Relaxed structures from a DFT study of Ga on In's site next to interstitial F in In2O3 (Ia-3); on the In site with 6 O at 2.18 Å

They can include metastable forms, forms that only their symmetry keeps from distorting, and reference structures, such as a clean host or a free molecule. Many lattices were held, and may come from another functional. Learned potentials proposed many of the starting structures, and made any amorphous part.

A supercell with the defect (1 F, 1 Ga, 63 In and 96 O atoms, charge -1), relaxed in r2SCAN:
161
Lattice="0 -10.157 -10.157 0 -10.157 10.157 -10.157 0 10.157" pbc="T T T"
In -2.214 -10.154 -7.624
In -0.006 -7.617 -7.282
O -1.066 -11.585 -6.428
O -1.415 -8.827 -6.049
In -2.534 -12.379 -5.077
O -1.361 -13.952 -4.188
O -3.651 -8.824 -4.109
O -4.103 -11.593 -3.738
O -1.324 -11.158 -3.659
O -0.965 -6.507 -3.738
In -2.168 -15.206 -2.576
In -2.866 -10.169 -2.546
In -2.196 -5.083 -2.535
In -5.08 -12.692 -2.191
O -3.737 -14.267 -1.428
O -0.969 -13.803 -1.354
O -6.414 -11.122 -1.426
O -1.337 -9.192 -1.424
O -4.105 -8.739 -1.344
O -0.966 -3.659 -1.348
O -1.427 -16.565 -1.009
O -3.656 -11.494 -0.963
O -1.417 -6.424 -0.968
In -5.097 -15.219 0.017
In -0.003 -15.236 -0.006
In -2.544 -13.039 -0.004
In -7.638 -12.332 -0.008
In -5.09 -10.156 0.016
In -2.54 -7.96 0.001
In -5.08 -5.08 -0.001
In -0.001 -5.063 0.016
In -2.532 -2.88 0.011
O -3.664 -16.564 0.966
O -1.422 -11.502 0.965
O -6.501 -8.816 0.981
O -3.651 -6.42 0.979
O -1.413 -1.337 0.971
O -8.793 -11.013 1.231
O -0.995 -18.867 1.323
O -0.961 -8.724 1.349
O -4.115 -3.658 1.346
O -1.346 -14.272 1.415
O -4.113 -13.803 1.352
O -6.052 -11.588 1.369
O -3.731 -9.19 1.423
O -6.42 -6.046 1.424
O -1.354 -4.111 1.414
In -5.086 -7.629 2.203
In -2.888 -15.234 2.543
In -2.176 -10.15 2.533
In -7.307 -10.221 2.584
In -2.864 -5.076 2.557
In -5.067 -12.685 2.911
In -0.021 -7.596 2.923
In -5.082 -2.539 2.879
F -8.649 -11.735 3.553
O -8.812 -9.117 3.644
O -3.771 -0.964 3.647
O -4.116 -16.656 3.739
O -1.346 -16.204 3.652
O -6.476 -14.268 3.656
O -0.943 -11.586 3.732
O -3.672 -11.115 3.659
O -6.048 -8.744 3.746
O -4.103 -6.51 3.742
O -1.323 -5.994 3.733
O -6.421 -4.114 3.653
O -9.414 -14.077 3.78
O -3.66 -13.901 4.118
O -1.426 -8.808 4.119
O -8.725 -6.399 4.115
O -3.669 -3.741 4.115
O -6.316 -11.527 4.222
In -7.681 -13.043 5.025
In -10.101 -10.226 5.024
In -2.535 -17.444 5.075
In -5.098 -15.228 5.08
In -2.527 -12.351 5.075
In -5.028 -10.133 5.096
In -7.613 -7.956 5.081
In -2.509 -7.245 5.092
In -10.156 -5.084 5.074
In -5.077 -5.083 5.078
Ga -0.022 -5.107 5.077
In -7.617 -2.89 5.07
In -5.081 -0.003 5.076
O -6.492 -16.59 6.044
O -1.426 -13.903 6.038
O -8.705 -11.524 6.137
O -3.622 -8.796 6.066
O -6.496 -6.413 6.056
O -8.871 -14.362 6.406
O -6.075 -13.815 6.421
O -4.073 -11.585 6.444
O -9.187 -8.753 6.41
O -0.87 -6.415 6.359
O -6.046 -3.655 6.424
O -6.419 -19.351 6.5
O -3.733 -16.206 6.497
O -1.329 -11.126 6.494
O -6.404 -9.168 6.523
O -3.716 -6.044 6.509
O -8.813 -4.121 6.498
In -5.075 -17.778 7.277
In -10.134 -12.736 7.251
In 0 -12.705 7.254
In -5.071 -7.609 7.287
In -7.297 -15.231 7.586
In -7.953 -10.157 7.628
In -2.87 -10.164 7.625
In -7.275 -5.075 7.625
In -10.136 -17.738 7.921
In -5.082 -12.701 7.952
In -10.152 -7.626 7.953
O -8.81 -16.18 8.739
O -3.736 -14.265 8.734
O -6.41 -11.124 8.736
O -1.34 -9.154 8.699
O -8.818 -6.04 8.747
O -6.049 -16.655 8.808
O -9.194 -11.598 8.837
O -4.107 -8.729 8.823
O -6.047 -6.494 8.829
O -9.199 -1.424 8.753
O -8.729 -18.94 9.139
O -6.51 -13.897 9.182
O -3.649 -11.496 9.201
O -8.731 -8.811 9.19
O -6.517 -3.728 9.195
In -0.02 -10.133 10.106
In -2.543 -7.94 10.146
In -7.613 -17.442 10.156
In -7.618 -12.357 10.154
In -10.154 -10.16 10.157
In -5.078 -10.157 10.16
In -7.626 -7.267 10.172
O -8.735 -13.898 11.125
O -6.51 -8.815 11.125
O -8.739 -3.71 11.173
O -9.195 -16.66 11.491
O -6.053 -11.582 11.496
O -9.206 -6.51 11.517
O -8.815 -11.127 11.584
O -3.751 -9.176 11.581
O -6.446 -6.041 11.605
In -10.152 -12.699 12.346
In -5.09 -7.611 12.355
In -10.133 -2.526 12.404
In -7.962 -15.24 12.693
In -7.278 -10.156 12.697
In -8.031 -5.113 12.756
O -8.818 -9.185 13.797
O -9.191 -13.814 13.889
O -6.055 -8.725 13.897
O -6.511 -11.5 14.263
O -8.824 -6.436 14.378
In -10.147 -10.164 15.223
In -7.633 -7.96 15.242
O -8.723 -11.506 16.176
O -9.197 -8.751 16.565
In -7.963 -10.163 17.763
